Relaxed point defects in Cs2ZnZrSe4 (Fddd)

Each is one defect in a periodic cell, named by the atoms that it adds and removes. Nearby atoms may have rearranged, and its site needn't be the most stable one. Unless it was free, the lattice is the bulk crystal's, which may come from another functional.

One Se vacancy (Cs12Se23Zn6Zr6, charge +2), relaxed in r2SCAN+rVV10:
47
Lattice="-9.1258 7.1872 0 -9.1258 -7.1872 0 0 7.1872 12.8307" pbc="T T T"
Cs -9.888 -1.807 1.406
Cs -3.774 -1.787 1.403
Cs -6.823 5.369 1.418
Se -6.878 -3.98 1.794
Se -12.871 0.383 1.786
Se -6.782 0.387 1.831
Se -9.887 3.208 1.825
Se -9.854 7.611 1.791
Se -3.812 3.243 1.854
Zn -17.47 1.797 3.217
Zr -14.431 1.792 3.179
Zn -11.389 1.786 3.202
Zr -8.348 1.798 3.236
Zn -5.303 1.812 3.228
Zr -2.255 1.811 3.243
Se -9.907 0.382 4.631
Se -3.817 0.364 4.599
Se -12.885 3.223 4.568
Se -6.791 3.227 4.613
Se -6.849 7.557 4.585
Se -9.81 -4.012 4.696
Cs -6.792 -1.783 4.795
Cs -9.853 5.409 5.007
Cs -3.782 5.387 4.987
Cs -14.227 1.582 7.61
Cs -8.373 1.954 7.704
Cs -11.529 8.897 7.718
Se -11.444 3.981 8.152
Se -5.352 4.009 8.196
Se -14.563 6.743 8.155
Se -11.167 -0.439 8.349
Se -8.367 6.933 8.276
Zr -16.09 5.343 9.442
Zn -12.978 5.303 9.502
Zr -3.782 5.338 9.613
Zr -9.933 5.431 9.591
Zn -6.86 5.458 9.593
Zn -0.979 5.753 10.242
Se -14.645 3.842 10.728
Se -8.355 4.043 10.983
Se -11.625 6.712 10.983
Se -17.295 6.833 11.043
Se -5.284 6.806 10.974
Se -11.324 11.113 11.085
Cs -11.468 1.985 11.567
Cs -14.458 9.073 11.552
Cs -8.425 8.73 11.667

One Zn vacancy (Cs12Se24Zn5Zr6, charge -2), relaxed in r2SCAN+rVV10:
47
Lattice="-9.1258 7.1872 0 -9.1258 -7.1872 0 0 7.1872 12.8307" pbc="T T T"
Cs -3.795 -1.801 1.411
Cs -9.757 -2.027 1.469
Cs -6.96 5.612 1.469
Se -6.679 -3.955 1.715
Se -0.909 0.349 1.708
Se -12.829 0.35 1.821
Se -6.832 0.373 1.801
Se -9.886 3.217 1.804
Se -3.888 3.239 1.826
Zr -14.445 1.79 3.208
Zn -11.401 1.792 3.206
Zr -8.359 1.792 3.206
Zn -5.315 1.792 3.206
Zr -2.27 1.789 3.203
Se -3.888 0.349 4.59
Se -9.887 0.369 4.609
Se -12.829 3.236 4.589
Se -6.832 3.212 4.611
Se -0.913 3.231 4.703
Se -6.678 7.536 4.702
Cs -6.961 -2.027 4.944
Cs -9.756 5.613 4.944
Cs -3.795 5.387 5.002
Cs -14.419 1.786 7.687
Cs -8.366 1.795 7.731
Cs -11.439 8.99 7.686
Se -11.372 -0.376 8.24
Se -11.437 3.993 8.208
Se -5.359 3.968 8.238
Se -14.421 6.788 8.209
Se -8.34 6.839 8.266
Se -8.394 11.128 8.264
Zr -15.966 5.389 9.622
Zn -12.929 5.389 9.622
Zr -9.892 5.388 9.623
Zn -6.851 5.389 9.622
Zr -3.803 5.389 9.621
Zn -0.755 5.389 9.623
Se -8.392 -0.35 10.981
Se -8.338 3.938 10.978
Se -14.421 3.99 11.033
Se -11.436 6.785 11.036
Se -5.358 6.809 11.005
Se -11.374 11.152 11.002
Cs -8.365 8.981 11.513
Cs -11.438 1.784 11.558
Cs -14.42 8.99 11.556

One Zn vacancy (Cs12Se24Zn5Zr6, charge -1, atomic moments summing to 0.6 μB), relaxed in r2SCAN+rVV10:
47
Lattice="-9.1258 7.1872 0 -9.1258 -7.1872 0 0 7.1872 12.8307" pbc="T T T"
Cs -3.796 -1.801 1.348
Cs -9.788 -1.963 1.427
Cs -6.929 5.549 1.427
Se -6.771 -4.044 1.69
Se -0.82 0.443 1.688
Se -6.818 0.375 1.807
Se -9.9 3.213 1.808
Se -12.864 0.319 1.864
Se -3.853 3.268 1.866
Zr -14.456 1.792 3.207
Zn -11.402 1.793 3.206
Zr -8.359 1.792 3.206
Zn -5.315 1.793 3.207
Zr -2.261 1.793 3.207
Se -3.853 0.316 4.546
Se -12.864 3.268 4.546
Se -9.9 0.373 4.606
Se -6.818 3.21 4.607
Se -0.821 3.144 4.725
Se -6.769 7.625 4.724
Cs -6.93 -1.964 4.985
Cs -9.786 5.549 4.986
Cs -3.795 5.386 5.064
Cs -14.41 1.825 7.748
Cs -8.366 1.794 7.748
Cs -11.447 8.951 7.747
Se -11.376 -0.376 8.235
Se -11.434 4.002 8.198
Se -5.356 3.966 8.234
Se -14.423 6.777 8.198
Se -8.333 6.836 8.261
Se -8.4 11.129 8.26
Zr -15.973 5.388 9.621
Zn -12.929 5.389 9.622
Zr -9.884 5.388 9.622
Zn -6.846 5.389 9.622
Zr -3.803 5.388 9.621
Zn -0.76 5.388 9.622
Se -8.398 -0.354 10.984
Se -8.333 3.94 10.982
Se -14.424 3.999 11.044
Se -11.433 6.775 11.046
Se -5.354 6.809 11.01
Se -11.377 11.151 11.007
Cs -11.446 1.824 11.496
Cs -14.411 8.95 11.495
Cs -8.366 8.981 11.496

One Zr vacancy (Cs12Se24Zn6Zr5, charge -4), loosely relaxed in r2SCAN+rVV10:
47
Lattice="-9.1258 7.1872 0 -9.1258 -7.1872 0 0 7.1872 12.8307" pbc="T T T"
Cs -3.798 -1.798 1.41
Cs -9.759 -1.39 1.619
Cs -6.955 4.97 1.621
Se -6.586 0.327 1.654
Se -10.135 3.264 1.657
Se -6.901 -3.96 1.808
Se -13.009 0.352 1.787
Se -3.7 3.239 1.787
Se -9.813 7.548 1.806
Zn -17.482 1.793 3.205
Zr -14.457 1.794 3.207
Zn -11.105 1.793 3.206
Zn -5.613 1.793 3.205
Zr -2.257 1.793 3.205
Se -9.812 -3.962 4.603
Se -3.705 0.346 4.621
Se -13.016 3.24 4.627
Se -6.902 7.546 4.602
Cs -6.955 -1.386 4.788
Se -10.13 0.323 4.753
Se -6.584 3.262 4.757
Cs -9.761 4.974 4.788
Cs -3.793 5.388 4.998
Cs -8.367 1.797 7.409
Cs -14.457 1.79 7.674
Cs -11.399 8.988 7.673
Se -8.339 6.778 8.201
Se -8.389 11.19 8.196
Se -11.372 -0.348 8.273
Se -11.437 3.942 8.262
Se -5.358 3.938 8.274
Se -14.418 6.839 8.264
Zr -15.975 5.389 9.62
Zn -12.928 5.389 9.622
Zr -9.88 5.389 9.621
Zn -6.832 5.39 9.622
Zr -3.801 5.388 9.619
Zn -0.771 5.387 9.619
Se -8.391 -0.413 11.042
Se -14.419 3.939 10.977
Se -8.339 4.001 11.042
Se -11.437 6.837 10.98
Se -5.354 6.839 10.969
Se -11.373 11.122 10.964
Cs -11.399 1.788 11.566
Cs -14.457 8.986 11.568
Cs -8.365 8.98 11.83

One Zr vacancy (Cs12Se24Zn6Zr5, charge -3, atomic moments summing to 0.6 μB), loosely relaxed in r2SCAN+rVV10:
47
Lattice="-9.1258 7.1872 0 -9.1258 -7.1872 0 0 7.1872 12.8307" pbc="T T T"
Cs -3.797 -1.797 1.431
Cs -9.793 -1.531 1.538
Cs -6.922 5.115 1.539
Se -6.887 -3.967 1.811
Se -6.681 0.278 1.789
Se -12.958 0.387 1.778
Se -3.758 3.2 1.779
Se -10.044 3.315 1.784
Se -9.827 7.555 1.81
Zn -17.482 1.793 3.205
Zr -14.444 1.793 3.205
Zn -11.177 1.793 3.204
Zn -5.54 1.795 3.207
Zr -2.27 1.793 3.205
Se -9.828 -3.968 4.599
Se -10.035 0.274 4.621
Se -3.758 0.385 4.629
Se -12.958 3.199 4.632
Se -6.675 3.314 4.627
Se -6.887 7.552 4.598
Cs -6.922 -1.529 4.873
Cs -9.792 5.115 4.87
Cs -3.792 5.388 4.978
Cs -8.365 1.796 7.398
Cs -14.465 1.796 7.698
Cs -11.391 8.981 7.698
Se -11.435 3.954 8.25
Se -8.333 6.791 8.214
Se -8.396 11.176 8.21
Se -11.377 -0.359 8.252
Se -5.352 3.95 8.254
Se -14.42 6.826 8.251
Zr -15.977 5.388 9.62
Zn -12.928 5.389 9.622
Zr -9.878 5.389 9.621
Zn -6.835 5.39 9.623
Zr -3.801 5.389 9.62
Zn -0.768 5.388 9.62
Se -8.396 -0.399 11.029
Se -14.421 3.95 10.99
Se -8.333 3.987 11.028
Se -11.435 6.824 10.992
Se -5.35 6.828 10.989
Se -11.377 11.134 10.986
Cs -11.39 1.795 11.541
Cs -14.464 8.98 11.542
Cs -8.366 8.981 11.843

One interstitial Se atom (Cs12Se25Zn6Zr6, charge -2), relaxed in r2SCAN+rVV10:
49
Lattice="-9.1258 7.1872 0 -9.1258 -7.1872 0 0 7.1872 12.8307" pbc="T T T"
Se -16.198 1.302 0.719
Cs -4.088 -1.696 1.446
Cs -6.906 5.239 1.404
Cs -10.037 -1.685 1.481
Se -12.834 0.407 1.823
Se -10.042 3.333 1.822
Se -6.95 0.587 1.879
Se -3.941 3.295 1.922
Se -1.029 0.407 2.1
Se -7.197 -3.153 2.623
Zr -14.837 1.839 2.792
Zn -11.6 1.903 3.242
Zr -8.514 1.984 3.273
Zn -5.49 1.957 3.328
Zn -17.69 2.072 3.26
Zr -2.493 1.897 3.439
Se -13.155 3.328 4.377
Se -7.043 7.652 4.497
Se -10.017 0.614 4.741
Se -6.971 3.402 4.694
Se -4.111 0.524 4.805
Se -1.006 3.316 4.872
Cs -3.931 5.651 4.983
Cs -10.158 5.4 5.056
Cs -7.094 -1.471 5.444
Cs -14.369 1.86 7.459
Cs -8.169 1.837 7.846
Cs -11.379 8.985 7.874
Se -11.2 -0.319 8.198
Se -5.205 4.103 8.168
Se -8.285 6.817 8.177
Se -11.3 3.84 8.31
Se -14.267 6.668 8.32
Se -8.278 10.985 8.331
Zr -9.729 5.335 9.615
Zn -0.628 5.377 9.563
Zn -6.714 5.493 9.573
Zr -3.677 5.525 9.59
Zn -12.791 5.243 9.719
Zr -15.858 5.266 9.701
Se -5.248 6.993 10.906
Se -8.097 4.034 11.018
Se -17.418 6.733 10.989
Se -11.304 11.286 11.025
Se -14.297 3.855 11.094
Se -11.276 6.698 11.057
Cs -14.011 8.934 11.208
Cs -8.355 8.989 11.558
Cs -11.122 1.797 11.692

One interstitial Se atom (Cs12Se25Zn6Zr6, charge -1, atomic moments summing to 0.6 μB), relaxed in r2SCAN+rVV10:
49
Lattice="-9.1258 7.1872 0 -9.1258 -7.1872 0 0 7.1872 12.8307" pbc="T T T"
Se -16.155 1.573 0.753
Cs -10.104 -1.677 1.44
Cs -4.053 -1.677 1.382
Cs -6.969 5.357 1.405
Se -10.082 3.299 1.818
Se -12.906 0.357 1.866
Se -6.984 0.516 1.912
Se -3.974 3.288 1.915
Se -0.997 0.4 2.11
Se -7.277 -3.334 2.408
Zr -14.729 1.835 2.93
Zn -11.612 1.898 3.247
Zn -5.515 1.936 3.315
Zr -8.547 1.95 3.274
Zr -2.506 1.895 3.419
Zn -17.718 1.962 3.397
Se -13.175 3.37 4.403
Se -6.993 7.654 4.566
Se -10.071 0.591 4.736
Se -7.001 3.4 4.654
Se -4.108 0.518 4.783
Se -1.003 3.301 4.876
Cs -3.929 5.57 5.043
Cs -10.142 5.413 5.089
Cs -7.059 -1.607 5.313
Cs -14.34 1.856 7.583
Cs -8.159 1.83 7.821
Cs -11.358 8.981 7.887
Se -11.191 -0.309 8.223
Se -5.187 4.093 8.183
Se -14.266 6.657 8.247
Se -8.267 6.822 8.174
Se -11.29 3.851 8.298
Se -8.282 11.048 8.334
Zr -9.724 5.348 9.606
Zn -0.62 5.413 9.607
Zn -6.705 5.49 9.575
Zr -3.661 5.52 9.606
Zr -15.838 5.305 9.688
Zn -12.784 5.267 9.682
Se -5.24 6.979 10.925
Se -8.103 4.042 11.01
Se -11.277 6.72 11.035
Se -17.373 6.801 10.994
Se -14.285 3.902 11.093
Cs -13.996 8.939 11.12
Se -11.281 11.301 11.06
Cs -8.322 8.984 11.545
Cs -11.152 1.808 11.661

One interstitial Cs atom (Cs13Se24Zn6Zr6, charge +1), relaxed in r2SCAN+rVV10:
49
Lattice="-9.1258 7.1872 0 -9.1258 -7.1872 0 0 7.1872 12.8307" pbc="T T T"
Cs -10.395 1.291 0.258
Cs -6.878 5.333 1.407
Cs -9.789 -2.121 1.49
Cs -3.97 -1.8 1.513
Se -7.079 0.671 1.783
Se -3.871 3.205 1.801
Se -9.905 7.531 1.802
Se -6.877 -4.112 1.85
Se -12.859 0.291 2.201
Se -10.061 3.624 2.543
Zn -17.545 1.689 3.248
Zr -2.358 1.737 3.19
Zn -5.401 1.866 3.214
Zr -14.521 1.754 3.392
Zr -8.434 1.952 3.511
Zn -11.49 1.886 3.688
Se -3.963 0.345 4.542
Se -0.792 3.096 4.64
Se -6.961 7.487 4.699
Se -9.923 0.377 4.814
Se -6.733 3.213 4.828
Se -13.122 3.272 4.849
Cs -6.97 -1.806 5.038
Cs -3.782 5.279 5.174
Cs -10.02 5.644 5.314
Cs -11.312 8.848 7.74
Cs -14.287 1.566 7.788
Cs -8.229 1.634 7.873
Se -14.308 6.634 8.066
Se -8.255 11.027 8.15
Se -11.231 3.665 8.154
Se -8.122 6.514 8.241
Se -11.291 -0.568 8.262
Se -5.216 3.708 8.337
Zn -12.822 5.119 9.316
Zr -15.824 5.268 9.539
Zr -9.764 5.147 9.583
Zn -0.598 5.237 9.574
Zn -6.708 5.112 9.726
Zr -3.651 5.157 9.674
Se -11.46 6.58 10.745
Se -14.238 3.862 10.906
Cs -7.699 8.781 10.948
Se -17.381 6.65 10.976
Se -11.148 10.986 11.022
Se -8.286 3.808 11.123
Se -5.191 6.491 11.144
Cs -11.324 1.611 11.464
Cs -14.467 8.811 11.521

One interstitial Zn atom (Cs12Se24Zn7Zr6, charge +2), relaxed in r2SCAN+rVV10:
49
Lattice="-9.1258 7.1872 0 -9.1258 -7.1872 0 0 7.1872 12.8307" pbc="T T T"
Cs -3.788 -1.903 1.397
Cs -9.823 -1.819 1.38
Cs -6.717 5.448 1.412
Se -6.749 0.581 1.543
Se -3.787 2.954 1.524
Se -12.817 0.37 1.845
Se -6.825 -3.986 1.853
Se -9.896 3.342 1.877
Se -9.744 7.417 1.855
Zr -2.223 1.638 3.124
Zr -8.297 1.916 3.14
Zn -17.434 1.766 3.214
Zr -14.384 1.782 3.248
Zn -11.335 1.789 3.219
Zn -5.257 1.772 3.252
Se -9.93 -4.015 4.5
Se -3.83 0.274 4.526
Se -9.72 0.379 4.51
Se -6.679 3.261 4.544
Se -6.832 7.577 4.647
Se -12.81 3.164 4.655
Cs -6.846 -1.937 5.13
Cs -3.673 5.494 5.114
Cs -9.818 5.379 5.185
Cs -14.413 1.764 7.739
Cs -11.549 8.964 7.744
Cs -8.181 1.766 7.756
Se -11.248 -0.333 8.267
Se -11.33 3.846 8.328
Se -5.358 4.244 8.255
Se -14.382 6.518 8.306
Se -8.402 6.928 8.342
Se -8.462 11.053 8.261
Zr -15.983 5.158 9.69
Zn -12.865 5.182 9.7
Zn -0.739 5.345 9.655
Zr -9.862 5.375 9.705
Zn -6.86 5.569 9.673
Zr -3.744 5.553 9.669
Se -11.45 11.204 11.036
Se -14.471 3.669 11.124
Se -8.188 4.083 11.096
Se -17.423 6.646 11.085
Se -11.524 6.642 11.131
Se -5.236 7.027 11.134
Cs -10.945 1.732 11.418
Cs -14.434 8.95 11.489
Cs -8.766 8.996 11.45
Zn -5.285 8.952 12.756

One interstitial Zr atom (Cs12Se24Zn6Zr7, charge +4), loosely relaxed in r2SCAN+rVV10:
49
Lattice="-9.1258 7.1872 0 -9.1258 -7.1872 0 0 7.1872 12.8307" pbc="T T T"
Cs -9.886 -1.803 1.446
Cs -6.887 5.601 1.39
Cs -3.889 -2.039 1.475
Se -6.863 0.586 1.575
Se -3.781 3.072 1.641
Se -6.963 -4.098 1.82
Se -10.008 3.32 1.811
Se -12.892 0.329 1.851
Se -9.902 7.346 1.916
Zr -2.306 1.581 3.228
Zr -14.491 1.727 3.246
Zn -11.453 1.791 3.205
Zr -8.422 2.003 3.159
Zn -17.525 1.694 3.25
Zn -5.365 1.834 3.328
Se -4.02 0.267 4.543
Se -9.797 0.47 4.548
Se -6.768 3.409 4.463
Se -0.874 3.088 4.585
Se -12.931 3.156 4.633
Se -6.919 7.523 4.669
Cs -6.992 -2.014 5.051
Cs -3.691 5.535 5.11
Cs -9.964 5.335 5.225
Cs -14.384 1.763 7.693
Cs -8.079 1.788 7.665
Cs -11.501 8.942 7.739
Se -14.331 6.449 8.079
Se -5.199 4.172 8.224
Se -8.441 11.049 8.244
Se -11.186 -0.299 8.25
Se -8.354 6.85 8.301
Se -11.233 3.757 8.384
Zn -12.72 5.325 9.437
Zn -6.878 5.337 9.443
Zr -15.938 5.209 9.556
Zn -0.658 5.404 9.63
Zr -3.63 5.548 9.633
Zr -9.797 5.345 9.752
Se -17.287 6.76 10.933
Se -11.538 6.633 11.08
Se -11.345 11.307 11.074
Se -14.557 3.747 11.195
Se -8.063 4.145 11.163
Se -5.031 7.044 11.23
Cs -8.863 8.969 11.354
Cs -10.715 1.75 11.479
Cs -14.339 8.986 11.508
Zr -5.272 8.998 12.785

One interstitial Zr atom (Cs12Se24Zn6Zr7, charge +3, atomic moments summing to 0.6 μB), loosely relaxed in r2SCAN+rVV10:
49
Lattice="-9.1258 7.1872 0 -9.1258 -7.1872 0 0 7.1872 12.8307" pbc="T T T"
Cs -3.799 -1.998 1.44
Cs -9.878 -1.817 1.383
Cs -6.91 5.549 1.404
Se -6.756 0.418 1.701
Se -3.89 3.194 1.742
Se -6.91 -4.04 1.812
Se -12.897 0.325 1.83
Se -9.951 3.25 1.81
Se -9.89 7.444 1.848
Zn -17.51 1.744 3.208
Zr -14.467 1.747 3.222
Zr -2.3 1.678 3.181
Zn -11.423 1.755 3.195
Zr -8.383 1.885 3.156
Zn -5.342 1.806 3.355
Se -9.811 0.395 4.544
Se -6.808 3.307 4.53
Se -3.903 0.305 4.568
Se -0.835 3.146 4.553
Se -12.889 3.152 4.61
Se -6.917 7.552 4.631
Cs -6.92 -1.971 5.074
Cs -3.739 5.502 5.106
Cs -9.924 5.356 5.171
Cs -14.395 1.775 7.687
Cs -8.126 1.779 7.724
Cs -11.498 8.956 7.751
Se -11.223 -0.316 8.241
Se -5.262 4.177 8.248
Se -14.331 6.49 8.167
Se -11.264 3.788 8.325
Se -8.352 6.878 8.29
Se -8.427 11.057 8.255
Zr -15.931 5.206 9.608
Zn -12.783 5.231 9.562
Zn -0.682 5.395 9.624
Zn -6.837 5.474 9.575
Zr -3.685 5.547 9.641
Zr -9.81 5.354 9.69
Se -17.333 6.732 10.985
Se -14.398 3.762 11.102
Se -8.133 4.102 11.112
Se -11.497 6.647 11.07
Se -5.244 7.009 11.096
Se -11.375 11.29 11.065
Cs -10.837 1.742 11.427
Cs -8.808 8.985 11.38
Cs -14.363 8.969 11.477
Zr -5.283 8.977 12.823

Se in place of one Cs atom (Cs11Se25Zn6Zr6, charge +1), loosely relaxed in r2SCAN+rVV10:
48
Lattice="-9.1258 7.1872 0 -9.1258 -7.1872 0 0 7.1872 12.8307" pbc="T T T"
Cs -3.751 -1.915 1.412
Cs -9.88 -1.711 1.4
Cs -6.872 5.27 1.409
Se -6.83 0.33 1.8
Se -12.91 0.397 1.833
Se -3.829 3.187 1.795
Se -9.788 7.575 1.751
Se -6.876 -3.973 1.886
Se -9.921 3.2 1.87
Zn -5.321 1.717 3.146
Zr -2.27 1.743 3.139
Zn -17.492 1.77 3.248
Zr -8.349 1.756 3.211
Zr -14.452 1.78 3.272
Zn -11.392 1.795 3.254
Se -3.809 0.211 4.431
Se -9.908 0.351 4.633
Se -6.751 3.117 4.637
Se -0.783 3.146 4.625
Se -12.893 3.179 4.679
Se -6.882 7.563 4.685
Cs -6.895 -1.847 4.992
Cs -9.84 5.398 4.961
Cs -3.8 5.405 4.964
Cs -2.921 1.909 7.38
Cs -14.213 1.806 7.832
Cs -8.412 1.788 7.757
Se -11.301 -0.52 8.232
Se -11.325 4.186 8.195
Se -5.588 4.244 8.223
Se -14.614 6.696 8.158
Se -8.378 10.875 8.431
Se -8.259 7.154 8.47
Zn -12.895 5.591 9.501
Zr -3.77 5.299 9.622
Zn -0.728 5.298 9.672
Zr -9.831 5.523 9.682
Zr -15.921 5.256 9.771
Se -9.603 8.926 9.822
Zn -6.786 5.604 9.921
Se -11.355 7.113 10.947
Se -11.324 10.909 10.928
Se -17.519 6.715 11.046
Se -8.355 4.087 11.09
Se -14.096 4.249 11.161
Se -5.096 6.78 11.174
Cs -11.328 1.808 11.504
Cs -14.591 8.969 11.595

Se in place of one Cs atom (Cs11Se25Zn6Zr6, charge -1), relaxed in r2SCAN+rVV10:
48
Lattice="-9.1258 7.1872 0 -9.1258 -7.1872 0 0 7.1872 12.8307" pbc="T T T"
Cs -6.881 5.321 1.198
Cs -9.628 -1.68 1.35
Cs -3.788 -1.729 1.355
Se -6.786 -3.991 1.744
Se -0.746 0.44 1.775
Se -6.72 0.504 1.85
Se -3.799 3.339 1.84
Se -12.813 0.38 1.879
Se -9.951 3.305 1.891
Zn -17.452 1.823 3.137
Zr -14.42 1.782 3.206
Zr -8.33 1.893 3.205
Zr -2.233 1.907 3.193
Zn -11.375 1.85 3.278
Zn -5.28 1.919 3.261
Se -9.746 -3.878 4.53
Se -6.896 7.534 4.522
Se -9.832 0.438 4.626
Se -6.803 3.338 4.609
Se -3.755 0.54 4.669
Se -12.936 3.2 4.672
Cs -6.713 -1.678 4.979
Cs -9.946 5.415 5.062
Cs -3.735 5.452 5.094
Cs -8.307 1.884 7.742
Cs -14.661 1.743 7.796
Cs -11.153 9.096 7.823
Se -17.576 4.33 7.981
Se -8.3 6.58 8.09
Se -11.439 -0.173 8.247
Se -5.219 3.944 8.245
Se -11.336 3.967 8.203
Se -14.316 6.876 8.23
Zn -13.031 5.155 9.384
Zr -15.991 5.483 9.543
Zn -6.799 5.324 9.592
Zr -3.769 5.48 9.64
Zn -0.752 5.614 9.567
Zr -9.848 5.438 9.747
Se -14.576 3.81 10.8
Se -8.324 -0.22 10.963
Se -8.279 3.883 10.955
Se -5.403 6.785 11.032
Se -11.252 11.362 11.03
Se -10.332 7.606 11.177
Cs -14.171 8.972 11.446
Cs -11.451 1.883 11.474
Se -11.98 5.897 11.515

Se in place of one Cs atom (Cs11Se25Zn6Zr6, charge -3), loosely relaxed in r2SCAN+rVV10:
48
Lattice="-9.1258 7.1872 0 -9.1258 -7.1872 0 0 7.1872 12.8307" pbc="T T T"
Cs -9.662 -1.328 1.044
Cs -6.978 5.225 1.078
Cs -3.762 -1.762 1.4
Se -0.798 0.511 1.671
Se -6.775 -3.941 1.788
Se -12.865 0.326 1.929
Se -6.726 0.49 1.918
Se -9.982 3.217 1.942
Se -3.862 3.399 1.853
Zn -17.494 1.846 3.072
Zr -2.258 1.954 3.142
Zr -14.471 1.745 3.235
Zn -11.421 1.774 3.35
Zr -8.342 1.855 3.288
Zn -5.293 1.939 3.283
Se -7.007 7.486 4.448
Se -9.772 -3.85 4.476
Se -3.74 0.555 4.635
Se -6.818 3.331 4.648
Se -9.853 0.404 4.7
Se -12.986 3.098 4.755
Cs -6.724 -1.72 5.002
Cs -10.093 5.392 5.001
Cs -3.808 5.427 5.245
Se -8.017 5.777 7.688
Cs -8.44 2.052 7.833
Se -17.728 4.371 7.907
Se -14.47 6.887 8.13
Cs -6.181 8.684 8.126
Se -11.337 4.296 8.173
Cs -11.162 8.847 8.184
Se -11.536 -0.16 8.336
Se -5.041 3.687 8.406
Zr -16.082 5.501 9.446
Zn -13.058 5.269 9.506
Zn -0.791 5.627 9.589
Zn -6.722 5.128 9.666
Zr -3.712 5.365 9.742
Zr -9.631 5.75 9.802
Se -14.733 3.849 10.749
Se -8.637 7.893 10.651
Se -8.367 -0.182 10.922
Se -8.341 3.888 11.065
Se -11.148 11.322 11.138
Se -11.842 6.438 11.185
Se -5.33 6.572 11.186
Cs -11.548 2.163 11.304
Cs -14.36 8.937 11.509

Se in place of one Cs atom (Cs11Se25Zn6Zr6, charge -2, atomic moments summing to 0.6 μB), relaxed in r2SCAN+rVV10:
48
Lattice="-9.1258 7.1872 0 -9.1258 -7.1872 0 0 7.1872 12.8307" pbc="T T T"
Cs -6.83 5.284 1.087
Cs -3.786 -1.711 1.333
Cs -9.535 -1.551 1.257
Se -6.708 -4.019 1.685
Se -0.726 0.442 1.73
Se -12.728 0.342 1.944
Se -6.676 0.544 1.905
Se -9.917 3.327 1.949
Se -3.777 3.349 1.862
Zn -17.407 1.825 3.059
Zr -14.382 1.758 3.192
Zr -2.187 1.913 3.168
Zn -11.334 1.852 3.335
Zr -8.286 1.928 3.266
Zn -5.232 1.952 3.316
Se -9.682 -3.858 4.456
Se -6.887 7.498 4.453
Se -9.778 0.479 4.7
Se -3.69 0.555 4.682
Se -12.94 3.189 4.69
Se -6.756 3.37 4.662
Cs -6.651 -1.649 4.982
Cs -9.976 5.395 5.095
Cs -3.676 5.44 5.129
Cs -14.812 1.697 7.753
Cs -8.346 1.966 7.833
Se -17.722 4.503 7.832
Cs -11.111 9.097 7.81
Se -8.329 6.445 8.02
Se -11.421 4.004 8.217
Se -11.558 -0.098 8.25
Se -5.218 3.9 8.3
Se -14.297 6.807 8.286
Zr -16.092 5.48 9.475
Zn -0.826 5.717 9.537
Zn -13.124 5.022 9.581
Zn -6.864 5.287 9.61
Zr -3.832 5.512 9.659
Zr -9.934 5.47 9.816
Se -14.897 3.649 10.7
Se -8.358 -0.184 10.933
Se -8.318 3.892 11.004
Se -5.483 6.789 11.042
Se -10.137 7.781 10.991
Se -11.267 11.469 11.052
Cs -11.542 1.915 11.45
Cs -13.813 8.782 11.422
Se -11.984 5.585 11.639

Se in place of one Zn atom (Cs12Se25Zn5Zr6, charge +2), relaxed in r2SCAN+rVV10:
48
Lattice="-9.1258 7.1872 0 -9.1258 -7.1872 0 0 7.1872 12.8307" pbc="T T T"
Cs -3.798 -1.803 1.237
Cs -9.893 -1.717 1.255
Cs -6.824 5.305 1.258
Se -6.81 -3.949 1.84
Se -6.819 0.346 1.82
Se -12.834 0.39 1.789
Se -9.901 3.237 1.823
Se -3.884 3.193 1.784
Se -9.909 7.527 1.836
Se -17.485 1.787 3.204
Zr -14.283 1.79 3.206
Zn -11.322 1.794 3.207
Zr -8.359 1.791 3.206
Zn -5.396 1.789 3.203
Zr -2.433 1.792 3.199
Se -9.91 -3.941 4.56
Se -9.903 0.349 4.592
Se -3.879 0.389 4.618
Se -12.836 3.197 4.62
Se -6.812 3.232 4.59
Se -6.803 7.523 4.57
Cs -6.822 -1.719 5.153
Cs -9.89 5.303 5.152
Cs -3.794 5.383 5.174
Cs -8.366 1.795 7.801
Cs -14.439 1.817 7.887
Cs -11.416 8.962 7.885
Se -11.376 -0.378 8.225
Se -11.437 3.972 8.233
Se -5.355 3.971 8.226
Se -14.421 6.813 8.236
Se -8.324 6.795 8.203
Se -8.407 11.176 8.199
Zr -15.982 5.39 9.62
Zn -12.929 5.391 9.622
Zr -9.876 5.39 9.62
Zn -6.838 5.391 9.622
Zr -3.802 5.389 9.622
Zn -0.768 5.389 9.621
Se -8.406 -0.396 11.042
Se -14.422 3.968 11.004
Se -8.325 3.985 11.038
Se -11.436 6.81 11.008
Se -5.354 6.809 11.019
Se -11.376 11.155 11.017
Cs -11.417 1.818 11.35
Cs -14.439 8.96 11.354
Cs -8.365 8.983 11.442

Se in place of one Zn atom (Cs12Se25Zn5Zr6, charge +1, atomic moments summing to 0.6 μB), loosely relaxed in r2SCAN+rVV10:
48
Lattice="-9.1258 7.1872 0 -9.1258 -7.1872 0 0 7.1872 12.8307" pbc="T T T"
Cs -3.801 -1.803 1.284
Cs -9.905 -1.715 1.253
Cs -6.803 5.308 1.258
Se -12.803 0.523 1.666
Se -3.916 3.065 1.666
Se -6.826 0.344 1.825
Se -9.893 3.247 1.827
Se -10.031 7.301 2.027
Se -6.689 -3.711 2.054
Se -17.492 1.743 3.207
Zr -14.286 1.795 3.206
Zn -11.323 1.794 3.206
Zr -8.359 1.794 3.205
Zn -5.396 1.792 3.205
Zr -2.433 1.794 3.202
Se -10.024 -3.712 4.349
Se -6.68 7.298 4.384
Se -9.892 0.342 4.583
Se -6.824 3.244 4.585
Se -3.912 0.521 4.742
Se -12.803 3.068 4.744
Cs -3.789 5.386 5.125
Cs -6.807 -1.718 5.153
Cs -9.908 5.307 5.153
Cs -14.469 1.767 7.83
Cs -8.366 1.794 7.774
Cs -11.386 9.011 7.831
Se -11.374 -0.381 8.224
Se -5.357 3.974 8.223
Se -8.331 6.793 8.204
Se -8.401 11.176 8.201
Se -11.441 3.95 8.255
Se -14.418 6.833 8.261
Zr -15.974 5.388 9.621
Zn -12.929 5.389 9.621
Zr -9.884 5.388 9.619
Zn -6.843 5.389 9.621
Zr -3.803 5.389 9.62
Zn -0.764 5.389 9.622
Se -8.4 -0.398 11.04
Se -14.418 3.945 10.981
Se -8.332 3.984 11.035
Se -11.439 6.83 10.983
Se -5.355 6.804 11.018
Se -11.376 11.159 11.017
Cs -11.387 1.769 11.403
Cs -14.472 9.012 11.414
Cs -8.366 8.982 11.467
